Relaxed point defects in Si3O6S (P21)

Each is one defect in a periodic cell, named by the atoms that it adds and removes. Nearby atoms may have rearranged, and its site needn't be the most stable one. Unless it was free, the lattice is the bulk crystal's, which may come from another functional.

One interstitial S atom (O48S9Si24, charge +2), loosely relaxed in r2SCAN:
81
Lattice="0 10.2073 0 -6.182 0 10.611 6.2153 0 10.63" pbc="T T T"
S -0.175 8.586 1.115
S -0.056 3.272 1.365
O -1.829 2.686 3.772
O 1.887 2.688 3.792
O -1.844 7.794 3.774
O 1.912 7.793 3.866
O 0.025 0.914 4.246
O 0.026 6.017 4.232
Si -1.543 1.215 4.398
Si 1.595 1.217 4.405
Si -1.542 6.323 4.369
Si 1.593 6.31 4.411
O -1.983 1.148 5.946
O -1.993 6.227 5.914
O 2.02 1.165 5.96
O 2.012 6.169 5.965
Si -3.132 1.23 7.079
Si 3.179 1.22 7.081
O -3.788 2.704 7.113
O 3.862 2.683 7.15
Si -3.116 6.327 7.064
Si 3.177 6.317 7.07
O -3.777 7.798 7.118
O 3.83 7.791 7.059
O -2.504 0.93 8.525
O 2.553 0.898 8.526
O -2.451 6.003 8.491
O 2.593 6.053 8.544
O 0.027 1.084 9.26
O 0.056 6.172 9.269
Si -1.508 1.206 9.75
Si 1.559 1.209 9.747
Si -1.481 6.308 9.733
Si 1.585 6.324 9.763
O -1.79 2.691 10.324
O 1.871 2.699 10.298
O -1.803 7.784 10.297
O 1.849 7.814 10.323
S 4.905 7.439 10.474
S -4.854 3.675 10.56
S -5.251 9.882 10.595
S -4.747 5.709 10.717
O -1.822 0.134 10.914
O 1.865 0.158 10.938
O -1.803 5.234 10.909
O 1.911 5.256 10.931
S 4.821 1.943 11.208
Si -1.471 3.759 11.492
Si 1.594 3.772 11.475
Si -1.521 8.858 11.474
Si 1.546 8.882 11.498
O 0.063 3.658 11.973
O 0.011 8.75 11.978
O 2.584 3.45 12.703
O -2.449 3.473 12.731
O -2.531 8.552 12.684
O 2.543 8.579 12.72
O -3.767 5.237 14.126
O 3.859 5.238 14.119
O -3.756 0.132 14.158
O 3.84 0.14 14.155
Si -3.105 3.762 14.167
Si 3.2 3.769 14.156
Si -3.102 8.863 14.154
Si 3.188 8.87 14.163
O -1.914 8.752 15.241
O -1.989 3.631 15.315
O 2.073 3.655 15.298
O 2.062 8.741 15.308
Si 1.616 3.773 16.845
Si -1.517 8.87 16.802
Si -1.524 3.759 16.856
Si 1.618 8.871 16.855
O 0.049 3.474 16.973
O 0.048 8.572 17
O -1.849 0.138 17.367
O 1.922 0.147 17.416
O -1.827 5.243 17.414
O 1.918 5.25 17.431
S 0.013 6.252 20.051
S -0.392 0.948 20.331

One interstitial S atom (O48S9Si24, charge -2), loosely relaxed in r2SCAN:
81
Lattice="0 10.2073 0 -6.182 0 10.611 6.2153 0 10.63" pbc="T T T"
S 0.234 9.37 0.718
S -0.37 4.942 1.259
S -0.028 6.712 2.502
O -1.919 2.604 3.867
O 1.963 2.6 3.955
O 0.019 0.844 4.188
O -2.073 7.771 4.226
O 2.046 7.769 4.161
Si -1.555 1.119 4.356
Si 1.584 1.113 4.428
Si -1.455 6.247 4.374
Si 1.469 6.235 4.36
O 0.012 6.021 5.097
O -2.254 5.819 5.81
O 2.292 5.854 5.792
O -1.924 0.977 5.929
O 1.905 0.946 6.011
O 3.726 2.615 6.926
O -3.749 7.702 6.908
O -3.707 2.623 7.001
Si -3.215 6.18 7.005
Si 3.244 6.168 7.01
O 3.801 7.687 6.969
Si -3.066 1.149 7.062
Si 3.113 1.14 7.083
O -2.482 6.01 8.437
O 2.498 5.982 8.432
O -2.373 0.908 8.485
O 2.533 0.917 8.557
O 0.064 0.8 9.329
O 0.014 6.071 9.274
Si -1.541 6.215 9.708
Si 1.571 6.213 9.709
Si -1.462 1.072 9.785
Si 1.583 1.082 9.828
S -4.992 0.587 10.213
S 5.289 8.148 10.166
O -1.784 7.68 10.338
O 1.824 7.687 10.32
O -1.635 2.558 10.376
O 1.622 2.571 10.414
S -5.201 5.395 10.469
S 4.875 2.709 10.6
O -1.878 5.115 10.84
O -1.838 0.012 10.943
O 1.899 5.135 10.863
O 1.947 0.009 10.98
Si -1.516 3.697 11.509
Si 1.532 3.718 11.531
Si -1.518 8.745 11.515
Si 1.595 8.736 11.52
O 0.036 8.668 11.981
O 0 3.759 12.071
O -2.505 3.368 12.722
O 2.483 3.409 12.773
O -2.473 8.439 12.766
O 2.533 8.394 12.779
O -3.905 5.142 14.034
O 3.796 0.056 14.136
O 3.939 5.154 14.069
O -3.709 0.068 14.188
Si -3.153 3.74 14.155
Si 3.2 3.743 14.176
Si -3.05 8.797 14.229
Si 3.104 8.804 14.235
O -1.938 3.761 15.234
O -1.773 8.804 15.235
O 1.822 8.891 15.234
O 2.037 3.731 15.304
Si -1.515 3.697 16.799
Si -1.519 8.815 16.835
Si 1.586 8.843 16.837
O 0.031 3.258 16.883
Si 1.58 3.694 16.855
O 0.036 8.559 17.106
O -1.923 0.055 17.401
O 1.983 0.07 17.452
O -1.695 5.124 17.524
O 1.748 5.135 17.568
S 0.126 6.726 19.75
S -0.156 1.768 19.885

One interstitial S atom (O48S9Si24, charge -4), loosely relaxed in r2SCAN:
81
Lattice="0 10.2073 0 -6.182 0 10.611 6.2153 0 10.63" pbc="T T T"
S 0.003 3.847 1.012
S 1.134 6.8 1.964
S 1.047 8.852 1.961
O -1.939 2.652 3.757
O -1.806 7.763 3.868
O 1.816 2.843 3.975
Si 1.548 6.38 4.208
O -0.047 1.016 4.403
O -0.025 5.858 4.438
Si -1.547 6.26 4.392
O 2.073 7.922 4.419
Si -1.636 1.247 4.516
Si 1.531 1.33 4.481
O 1.859 6.022 5.887
O -2.148 6.164 5.9
O -2.128 1.321 6.026
O 1.923 1.178 6.053
O 3.727 7.744 6.839
Si 3.063 6.262 6.891
O 3.818 2.697 7.03
Si 3.158 1.227 7.094
Si -3.157 6.359 7.133
O -3.875 7.804 7.076
Si -3.295 1.147 7.264
O -3.837 2.688 7.264
O -2.146 0.713 8.359
O 2.536 5.964 8.389
O -2.324 6.199 8.489
O 2.553 1.005 8.56
O 0.217 6.144 9.244
S -4.685 0.587 9.302
O 0.115 1.094 9.456
Si -1.296 6.305 9.735
Si -1.477 1.117 9.756
Si 1.834 6.316 9.808
Si 1.664 1.27 9.853
S -5.513 4.521 9.957
O -1.894 2.606 10.235
O 1.734 7.897 10.268
O 1.899 2.773 10.382
O -1.528 7.745 10.417
S 4.198 6.493 10.749
O -1.723 5.155 10.803
O -1.788 0.082 10.943
O 2.041 0.205 11
S 5.191 1.796 11.024
O 1.618 5.279 11.088
Si -1.607 3.675 11.415
Si 1.652 8.921 11.497
Si 1.449 3.769 11.569
Si -1.41 8.85 11.583
O -0.092 3.45 11.963
O 0.144 8.93 12.072
O -2.601 3.428 12.651
O 2.649 8.557 12.701
O -2.307 8.512 12.825
O 2.308 3.46 12.887
Si -3.367 8.987 14.012
O 3.794 5.238 14.113
O -3.707 0.4 14.216
Si -3.098 3.756 14.159
Si 3.141 3.777 14.219
Si 3.223 8.794 14.179
O 3.777 0.089 14.337
O -3.495 5.276 14.295
O -1.984 9.076 15.118
O -1.847 3.421 15.162
O 1.992 8.507 15.2
O 2.124 3.738 15.473
Si -1.642 8.893 16.649
Si -1.528 3.73 16.728
Si 1.528 8.815 16.73
O -0.049 8.584 16.846
O 1.962 0.116 17.05
O 0.041 3.489 16.965
Si 1.615 3.777 17.009
O -1.905 5.227 17.129
O -1.93 0.094 17.424
O 1.897 5.234 17.652
S -0.307 1.483 19.826
S -0.562 6.286 19.989

One interstitial S atom (O48S9Si24, charge +1, atomic moments summing to 0.7 μB), loosely relaxed in r2SCAN:
81
Lattice="0 10.2073 0 -6.182 0 10.611 6.2153 0 10.63" pbc="T T T"
S -0.145 8.677 1.169
S -0.042 3.238 1.356
O -1.846 2.682 3.808
O 1.908 2.685 3.835
O -1.851 7.789 3.784
O 1.924 7.787 3.894
O 0.028 6.012 4.234
O 0.025 0.912 4.262
Si -1.543 1.211 4.409
Si 1.595 1.213 4.417
Si -1.541 6.315 4.363
Si 1.595 6.301 4.418
O -1.98 6.221 5.911
O -1.965 1.134 5.964
O 2.007 1.142 5.976
O 1.997 6.161 5.979
O 3.818 7.787 7.042
Si -3.128 1.224 7.083
Si 3.177 1.21 7.088
O -3.775 2.701 7.096
O 3.851 2.676 7.134
Si -3.104 6.324 7.063
Si 3.173 6.311 7.077
O -3.757 7.798 7.103
O -2.506 0.924 8.529
O 2.545 0.895 8.53
O -2.421 6.003 8.477
O 2.583 6.054 8.547
O 0.021 1.058 9.245
O 0.058 6.155 9.268
Si 1.549 1.206 9.747
Si -1.479 6.298 9.738
Si -1.508 1.2 9.753
Si 1.582 6.319 9.77
O -1.76 2.686 10.325
O 1.825 2.701 10.292
O -1.779 7.781 10.298
O 1.81 7.814 10.327
S -4.914 3.718 10.487
S -4.804 5.738 10.631
S 4.898 7.485 10.603
S -5.226 9.875 10.573
O -1.811 0.13 10.92
O 1.84 0.16 10.945
O -1.784 5.233 10.917
O 1.902 5.253 10.941
S 4.854 1.941 11.066
Si -1.474 3.757 11.497
Si 1.585 3.767 11.481
Si -1.522 8.854 11.479
Si 1.537 8.883 11.505
O 0.058 3.661 11.994
O 0.005 8.755 12.003
O 2.571 3.436 12.709
O -2.439 3.459 12.741
O -2.528 8.546 12.691
O 2.532 8.582 12.726
O 3.845 5.233 14.127
O -3.75 0.127 14.177
O 3.827 0.137 14.183
Si -3.095 3.755 14.172
Si 3.195 3.76 14.155
O -3.747 5.232 14.151
Si -3.101 8.857 14.158
Si 3.186 8.865 14.164
O -1.9 8.75 15.235
O -1.961 3.628 15.309
O 2.056 3.655 15.292
O 2.05 8.729 15.303
Si 1.618 3.773 16.845
Si -1.515 8.864 16.801
Si -1.521 3.754 16.856
Si 1.621 8.864 16.855
O 0.052 3.474 16.979
O 0.05 8.569 16.996
O -1.856 0.132 17.354
O 1.929 0.144 17.402
O -1.84 5.237 17.4
O 1.932 5.25 17.417
S -0.003 6.465 20.001
S -0.339 0.931 20.241

One interstitial S atom (O48S9Si24, charge -1, atomic moments summing to 0.6 μB), loosely relaxed in r2SCAN:
81
Lattice="0 10.2073 0 -6.182 0 10.611 6.2153 0 10.63" pbc="T T T"
S 0.293 9.368 0.643
S -0.431 5.222 1.13
S 0.048 6.805 2.32
O -1.916 2.592 3.854
O 1.956 2.601 3.957
O 2.013 7.774 4.128
O 0.025 0.836 4.198
O -2.042 7.744 4.203
Si -1.547 1.111 4.356
Si 1.59 1.11 4.424
Si 1.508 6.234 4.373
Si -1.505 6.227 4.454
O 0.012 6.024 4.99
O 2.283 5.885 5.808
O -1.926 0.988 5.925
O -2.239 5.812 5.876
O 1.938 0.928 6.001
O 3.742 2.62 6.944
O -3.742 7.709 6.915
O -3.734 2.62 7.024
Si 3.248 6.18 7.031
O 3.8 7.7 6.986
Si 3.128 1.141 7.083
Si -3.067 1.153 7.054
Si -3.231 6.185 7.056
O 2.496 5.975 8.443
O -2.386 0.91 8.484
O -2.505 6.01 8.48
O 2.545 0.927 8.56
O 0.063 0.827 9.333
O 0.004 6.059 9.277
Si -1.542 6.216 9.738
Si 1.559 6.21 9.714
Si -1.469 1.082 9.785
Si 1.584 1.083 9.827
S -5.002 0.365 9.955
S 5.214 8.119 10.127
S -5.284 5.367 10.253
O -1.773 7.687 10.349
O 1.811 7.686 10.317
O -1.656 2.567 10.37
O 1.685 2.569 10.424
O -1.846 0.018 10.938
O -1.875 5.123 10.876
O 1.891 5.135 10.87
O 1.957 0.006 10.971
S 4.818 2.133 11.042
Si -1.518 3.692 11.517
Si 1.533 3.718 11.539
Si 1.596 8.736 11.52
Si -1.51 8.757 11.521
O 0.043 8.689 11.992
O 0.003 3.72 12.071
O -2.51 3.36 12.729
O 2.498 3.431 12.782
O -2.466 8.442 12.769
O 2.556 8.384 12.763
O -3.923 5.136 14.033
O 3.824 0.036 14.129
O 3.992 5.152 14.084
O -3.721 0.072 14.16
Si -3.157 3.736 14.157
Si 3.218 3.749 14.184
Si -3.061 8.804 14.22
Si 3.125 8.788 14.219
O -1.951 3.779 15.243
O 1.853 8.858 15.224
O 2.069 3.769 15.324
O -1.812 8.809 15.252
Si -1.517 3.707 16.799
Si -1.52 8.825 16.84
Si 1.594 8.842 16.82
O 0.032 3.267 16.884
Si 1.58 3.707 16.863
O 0.041 8.556 17.067
O -1.884 0.069 17.435
O 1.982 0.075 17.426
O -1.696 5.131 17.535
O 1.733 5.144 17.594
S 0.096 6.87 19.621
S -0.165 2.001 20.169

One interstitial S atom (O48S9Si24, charge -3, atomic moments summing to 0.6 μB), loosely relaxed in r2SCAN:
81
Lattice="0 10.2073 0 -6.182 0 10.611 6.2153 0 10.63" pbc="T T T"
S 0.069 3.79 1.032
S 1.025 8.847 1.755
S 0.901 6.885 1.855
O -1.904 2.662 3.737
O -1.811 7.78 3.886
O 1.827 2.817 3.962
Si 1.561 6.36 4.284
O 2.039 7.913 4.314
O -0.038 0.978 4.374
O -0.012 5.911 4.388
Si -1.556 6.277 4.41
Si -1.627 1.252 4.495
Si 1.533 1.311 4.478
O 1.902 6.032 5.896
O -2.094 6.161 5.934
O 1.94 1.153 6.04
O -2.105 1.339 6.008
Si 3.092 6.267 6.94
O 3.711 7.765 6.871
O 3.811 2.71 7.008
Si 3.162 1.239 7.098
Si -3.148 6.346 7.139
O -3.838 7.801 7.081
Si -3.265 1.162 7.239
O -3.842 2.687 7.263
O -2.149 0.727 8.358
O 2.51 5.958 8.403
O -2.359 6.159 8.515
O 2.554 1.01 8.558
O 0.181 6.172 9.245
S -4.7 0.571 9.32
O 0.116 1.091 9.455
Si -1.474 1.134 9.749
Si -1.33 6.306 9.75
Si 1.785 6.311 9.808
Si 1.664 1.27 9.855
S -5.485 4.475 9.959
O -1.884 2.624 10.227
O 1.744 7.885 10.277
O 1.899 2.773 10.381
O -1.582 7.748 10.424
O -1.722 5.172 10.845
S 4.226 6.431 10.789
O -1.795 0.1 10.941
O 2.032 0.198 10.999
S 5.173 1.775 11.068
O 1.59 5.282 11.082
Si -1.596 3.676 11.419
Si 1.649 8.916 11.5
Si 1.453 3.768 11.568
Si -1.414 8.867 11.565
O -0.086 3.442 11.972
O 0.131 8.914 12.064
O -2.601 3.424 12.646
O 2.634 8.549 12.713
O -2.344 8.543 12.808
O 2.33 3.478 12.876
Si -3.12 3.768 14.134
O 3.807 5.244 14.136
Si -3.249 8.986 14.093
O -3.717 0.345 14.215
Si 3.16 3.774 14.211
O -3.589 5.292 14.193
Si 3.204 8.804 14.189
O 3.773 0.096 14.328
O -1.877 3.516 15.158
O 1.978 8.516 15.214
O -1.941 9.02 15.166
O 2.145 3.71 15.463
Si -1.523 3.752 16.729
Si -1.603 8.895 16.719
Si 1.551 8.816 16.757
O 0.044 3.487 16.937
O -0.026 8.573 16.907
Si 1.62 3.77 16.991
O 1.982 0.117 17.064
O -1.883 5.248 17.161
O -1.91 0.118 17.421
O 1.901 5.236 17.612
S -0.313 1.457 19.876
S -0.553 6.247 20.012

Si in place of one O atom (O47S8Si25, charge +2), loosely relaxed in r2SCAN:
80
Lattice="0 10.2073 0 -6.182 0 10.611 6.2153 0 10.63" pbc="T T T"
S 0.125 4.548 1.263
S 0.155 9.43 1.305
O -1.967 7.572 3.659
O 1.78 2.587 3.808
O 1.917 7.691 3.881
O 0.016 5.937 4.233
O -0.072 0.765 4.326
Si -1.67 0.687 4.365
Si 1.52 1.112 4.414
Si -1.552 6.173 4.356
Si 1.585 6.226 4.456
O -2.236 1.053 5.823
O 2.004 1.034 5.95
O -2.014 6.152 5.889
O 1.924 6.115 6.034
O 3.795 7.719 6.998
Si -3.241 1.1 7.113
Si 3.18 1.097 7.063
Si -3.107 6.226 7.079
Si 3.137 6.254 7.102
O -3.8 7.677 7.124
O -3.871 2.578 7.188
O 3.82 2.576 7.173
O 2.524 0.738 8.49
O -2.45 0.776 8.461
O -2.372 5.927 8.472
O 2.595 6.048 8.602
O -0.001 1.26 9.133
O 0.104 6.12 9.383
Si 1.508 1.118 9.653
Si -1.514 1.155 9.705
Si -1.467 6.228 9.765
Si 1.636 6.274 9.859
O -1.946 2.586 10.316
O 1.977 2.551 10.314
O -1.768 7.708 10.316
S -5.075 5.803 10.607
O 1.954 7.678 10.579
O 1.599 0.058 10.848
S -5.027 0.716 10.822
S 5.093 3.291 10.823
S 5.108 8.366 10.782
O -1.616 0.048 10.868
O -1.807 5.145 10.92
O 1.937 5.122 10.984
Si 1.498 3.652 11.386
Si -1.589 3.65 11.47
Si -1.481 8.774 11.494
Si 1.531 8.847 11.608
O -0.003 3.472 11.882
O 0.017 8.58 12.108
Si 3.757 1.772 12.196
O 2.551 3.203 12.666
O -2.561 8.549 12.653
O -2.491 3.375 12.758
O 2.58 8.978 12.834
O 4.095 2.131 14.03
O -3.865 0.038 14.133
Si -3.148 8.795 14.124
Si 3.146 3.536 14.22
Si -3.181 3.634 14.185
O 3.949 4.898 14.209
O -3.766 5.134 14.22
Si 3.323 8.908 14.267
O -1.945 8.732 15.196
O -2.056 3.449 15.327
O 2.058 3.397 15.349
O 2.175 8.8 15.393
Si -1.531 8.783 16.755
O -0.007 3.425 16.95
Si -1.596 3.658 16.86
Si 1.565 3.651 16.913
O 0.029 8.424 16.887
Si 1.588 8.77 16.904
O -1.823 0.05 17.345
O -1.924 5.139 17.394
O 1.962 5.128 17.391
O 1.798 0.023 17.553
S -0.059 7.052 20.168
S -0.089 1.752 20.337

Si in place of one S atom (O48S7Si25, charge +2), loosely relaxed in r2SCAN:
80
Lattice="0 10.2073 0 -6.182 0 10.611 6.2153 0 10.63" pbc="T T T"
S 0.078 8.067 0.866
S 0.583 4.662 1.435
Si -0.004 2.876 2.362
O 1.477 2.698 3.448
O -1.453 2.787 3.515
O -1.868 7.94 3.758
O 1.931 7.875 3.783
O 0.007 6.155 4.23
Si -1.554 6.473 4.34
O -0.007 0.851 4.399
Si 1.554 1.225 4.431
Si 1.562 6.45 4.422
Si -1.553 1.288 4.469
O -2.025 1.632 5.938
O 2.065 1.568 5.889
O -2.011 6.314 5.867
O 1.932 6.37 5.979
Si 3.232 1.359 7.038
Si -3.14 6.37 7.027
Si 3.151 6.359 7.044
Si -3.213 1.388 7.054
O -4.108 2.724 7.118
O 4.115 2.703 7.13
O -3.801 7.837 7.068
O 3.862 7.801 7.063
O 2.516 1.058 8.425
O -2.468 6.034 8.445
O -2.53 1.067 8.457
O 2.56 6.011 8.496
O 0.008 1.186 9.13
O 0.038 6.255 9.243
Si -1.509 1.31 9.675
Si 1.531 1.309 9.662
Si -1.513 6.373 9.697
Si 1.577 6.366 9.726
S 5.882 5.017 10.238
O -1.832 7.86 10.241
O -1.761 2.781 10.28
O 1.803 2.776 10.275
O 1.896 7.853 10.269
S -4.983 9.33 10.341
S 4.939 6.795 10.601
O -1.778 0.219 10.825
O 1.825 0.221 10.806
O -1.797 5.328 10.904
O 1.858 5.319 10.932
Si -1.493 3.847 11.448
Si -1.503 8.943 11.392
Si 1.566 8.956 11.4
Si 1.558 3.831 11.459
S 5.435 1.236 11.861
O 0.031 8.8 11.883
O 0.03 3.725 12.007
O -2.535 3.528 12.66
O 2.608 3.498 12.667
O -2.475 8.71 12.65
O 2.556 8.777 12.657
Si -3.253 3.813 14.037
Si 3.322 3.88 14.031
O 3.921 5.35 14.042
Si -3.054 8.919 14.115
Si 3.123 8.967 14.133
O -3.717 0.212 14.23
O -3.83 5.275 14.226
O 3.711 0.283 14.322
O -1.896 8.72 15.213
O 1.97 8.704 15.225
O -2.341 3.386 15.269
O 2.43 3.536 15.302
O 0.025 3.694 16.395
Si -1.558 3.783 16.661
Si 1.6 3.831 16.693
Si -1.533 8.889 16.784
Si 1.612 8.903 16.794
O 0.04 8.718 17.001
O -1.993 0.154 17.23
O 2.065 0.177 17.228
O -1.95 5.255 17.167
O 1.93 5.293 17.265
S 0.156 0.872 20.664

Si in place of one S atom (O48S7Si25, charge -2), loosely relaxed in r2SCAN:
80
Lattice="0 10.2073 0 -6.182 0 10.611 6.2153 0 10.63" pbc="T T T"
Si -0.118 3.688 0.448
S 0.323 7.868 0.74
O 1.833 2.736 3.846
O -1.903 2.688 3.872
O -1.878 7.811 3.905
O 1.999 7.825 3.966
O 0.015 0.902 4.247
Si -1.552 1.207 4.386
Si 1.561 1.272 4.454
O 0.104 6.122 4.459
Si -1.476 6.359 4.493
Si 1.701 6.364 4.611
O -1.91 1.077 5.958
O 1.917 1.271 6.038
O -1.975 6.253 6.032
O 2.151 6.293 6.128
O -3.65 2.776 6.943
Si -3.068 1.288 7.072
Si 3.141 1.351 7.107
O 3.8 2.823 7.117
Si -3.17 6.37 7.122
O -3.774 7.863 7.106
O 3.75 7.988 7.068
Si 3.432 6.389 7.286
O -2.406 1.04 8.505
O 2.419 6.042 8.525
O 2.565 1.029 8.568
O -2.56 6.074 8.571
O 0.071 1.008 9.275
O -0.059 6.233 9.283
S 5.639 0.439 9.697
Si -1.452 1.278 9.765
Si 1.583 1.254 9.816
Si -1.582 6.375 9.8
Si 1.487 6.365 9.755
S -4.639 3.311 10.003
O -1.548 2.778 10.33
O -1.828 7.878 10.34
O 1.725 7.864 10.314
S -5.145 9.679 10.292
O 1.685 2.755 10.39
S 4.872 7.277 10.483
O -1.807 0.234 10.943
O 1.876 0.187 10.993
O -1.819 5.332 11.002
O 1.766 5.33 10.964
S 4.916 1.745 11.122
Si -1.513 3.842 11.537
Si 1.539 8.909 11.521
Si -1.541 8.956 11.504
Si 1.514 3.857 11.555
O -0.006 8.841 12.018
O 0.004 3.797 12.144
O -2.523 3.486 12.722
O 2.565 3.579 12.732
O -2.516 8.667 12.738
O 2.487 8.551 12.771
O 3.8 0.139 14.173
Si -3.132 3.762 14.177
Si 3.225 3.83 14.169
O 3.966 5.255 14.236
Si -3.067 8.92 14.223
Si 3.168 8.866 14.194
O -3.71 0.19 14.298
O -3.692 5.263 14.315
O -1.933 3.457 15.228
O 2.016 3.789 15.241
O -1.819 8.832 15.248
O 2.009 8.797 15.325
Si -1.502 3.777 16.761
Si 1.617 3.829 16.813
Si -1.529 8.999 16.841
O 0.066 3.443 16.927
Si 1.61 8.953 16.892
O -1.8 5.314 17.063
O 0.038 8.735 17.051
O -1.906 0.299 17.275
O 1.974 0.224 17.414
O 1.892 5.313 17.373
S -0.862 6.139 19.439

Si in place of one S atom (O48S7Si25, charge -4), loosely relaxed in r2SCAN:
80
Lattice="0 10.2073 0 -6.182 0 10.611 6.2153 0 10.63" pbc="T T T"
Si 0.544 3.754 1.117
O -2.001 2.621 3.595
O -1.855 7.755 3.773
O 1.938 7.792 3.902
O 1.905 2.742 4.085
O -0.011 0.961 4.244
Si -1.578 1.293 4.385
O 0.075 6.062 4.44
Si -1.511 6.32 4.427
Si 1.541 1.251 4.526
Si 1.661 6.36 4.642
O -1.811 1.557 5.961
O -2.024 6.308 5.962
O 1.89 1.105 6.112
O 2.033 6.41 6.193
Si -3.026 1.379 7.03
Si 3.154 1.305 7.134
O 3.737 2.806 7.059
Si -3.14 6.395 7.137
O 3.731 8.001 7.051
O -3.771 2.794 7.183
Si 3.385 6.407 7.297
O -3.747 7.86 7.354
O -2.293 0.911 8.375
O -2.397 6.004 8.5
O 2.631 1.014 8.623
O 2.428 6.073 8.578
O 0.135 0.807 9.292
O -0.009 6.537 9.284
Si -1.397 1.237 9.665
Si -1.546 6.449 9.781
Si 1.51 6.392 9.829
Si 1.611 1.191 9.859
O -1.392 2.772 10.068
S -3.998 3.64 10.299
O -1.948 7.942 10.277
O 1.622 2.678 10.441
S -5.243 9.022 10.38
O 1.914 7.799 10.529
S 5.042 6.44 10.603
O -1.87 0.291 10.899
S 5.117 2.931 10.854
O 1.567 5.235 10.931
S 5.237 8.502 10.918
O 1.965 0.151 11.046
O -1.719 5.426 10.987
Si -1.942 3.804 11.285
Si -1.609 9.002 11.44
Si 1.211 3.79 11.562
Si 1.544 8.912 11.626
O -0.058 8.864 11.902
O -0.311 3.677 12.008
O -2.54 8.712 12.713
O -2.579 3.461 12.767
O 2.193 3.631 12.837
O 2.303 8.651 13.012
Si 3.113 3.792 14.125
Si -3.105 3.757 14.22
O 3.899 5.202 14.21
Si -3.141 8.916 14.186
O -3.801 0.177 14.28
Si 3.11 8.798 14.41
O 3.764 0.068 14.454
O -3.629 5.264 14.462
O -1.841 3.441 15.208
O -1.922 8.84 15.232
O 2.105 3.685 15.394
O 2.138 8.501 15.632
Si -1.533 3.791 16.756
O 0.026 8.68 16.836
Si -1.532 8.987 16.806
Si 1.609 3.842 16.925
O 2.193 0.316 16.987
O 0.035 3.535 17.006
O -1.973 5.311 16.971
Si 1.583 8.999 17.208
O -1.867 0.293 17.281
O 1.907 5.342 17.415
S -0.838 6.129 19.243
S 0.882 10.057 19.277

Si in place of one S atom (O48S7Si25, charge +1, atomic moments summing to 0.6 μB), loosely relaxed in r2SCAN:
80
Lattice="0 10.2073 0 -6.182 0 10.611 6.2153 0 10.63" pbc="T T T"
S 0.033 4.484 1.372
S -0.338 0.849 1.644
Si -0.028 2.823 2.361
O -1.515 2.743 3.618
O 1.49 2.695 3.569
O -1.912 7.906 3.74
O 1.925 7.858 3.755
O -0.024 6.147 4.173
Si 1.527 6.436 4.391
Si -1.572 6.464 4.368
O -0.027 0.863 4.542
Si 1.538 1.251 4.517
Si -1.581 1.296 4.565
O -1.915 6.432 5.94
O -2.056 1.635 6.041
O 2.059 1.568 5.983
O 1.83 6.414 5.973
Si -3.096 6.357 7.045
Si 3.066 6.361 7.017
Si -3.265 1.374 7.115
Si 3.253 1.369 7.089
O 4.145 2.71 7.136
O -3.847 7.781 7.123
O 3.795 7.798 7.052
O -2.588 1.093 8.535
O 2.576 1.081 8.502
O -2.452 6.005 8.473
O 2.507 6.009 8.482
O 0.007 1.232 9.044
O 0.028 6.342 9.301
Si -1.483 1.334 9.678
Si 1.503 1.314 9.669
Si -1.531 6.389 9.74
Si 1.583 6.374 9.755
S 5.437 7.069 9.782
S -4.801 9.588 10.009
O -1.708 2.797 10.306
O 1.738 2.763 10.329
O 1.978 7.836 10.321
O -1.91 7.874 10.264
O -1.643 0.231 10.836
O 1.697 0.198 10.805
O -1.781 5.341 10.947
O 1.829 5.303 10.94
S -5.551 8.01 11.018
Si -1.506 8.94 11.41
Si 1.55 8.932 11.428
Si 1.534 3.83 11.51
Si -1.509 3.854 11.499
O 0.019 8.666 11.885
O 0.009 3.745 12.083
O -2.589 3.514 12.665
O 2.595 3.499 12.698
O -2.485 8.797 12.673
O 2.508 8.852 12.715
Si -3.309 3.778 14.057
Si 3.312 3.806 14.084
Si -3.079 8.932 14.144
O 3.802 5.312 14.224
Si 3.094 8.958 14.192
O -3.737 0.205 14.349
O -3.822 5.267 14.25
O 3.683 0.25 14.467
O -1.905 8.714 15.229
O -2.328 3.346 15.251
O 2.355 3.381 15.298
O 1.945 8.649 15.281
O 0.003 3.782 16.413
Si -1.587 3.795 16.643
Si 1.586 3.789 16.683
Si -1.561 8.881 16.806
Si 1.587 8.862 16.849
O 0.009 8.687 17.04
O -2.075 5.258 17.075
O 2.066 5.237 17.176
O 2.06 0.131 17.279
O -1.99 0.151 17.267
O 2.009 2.681 17.779
S 0.072 5.537 19.557
S 0.031 0.894 20.851
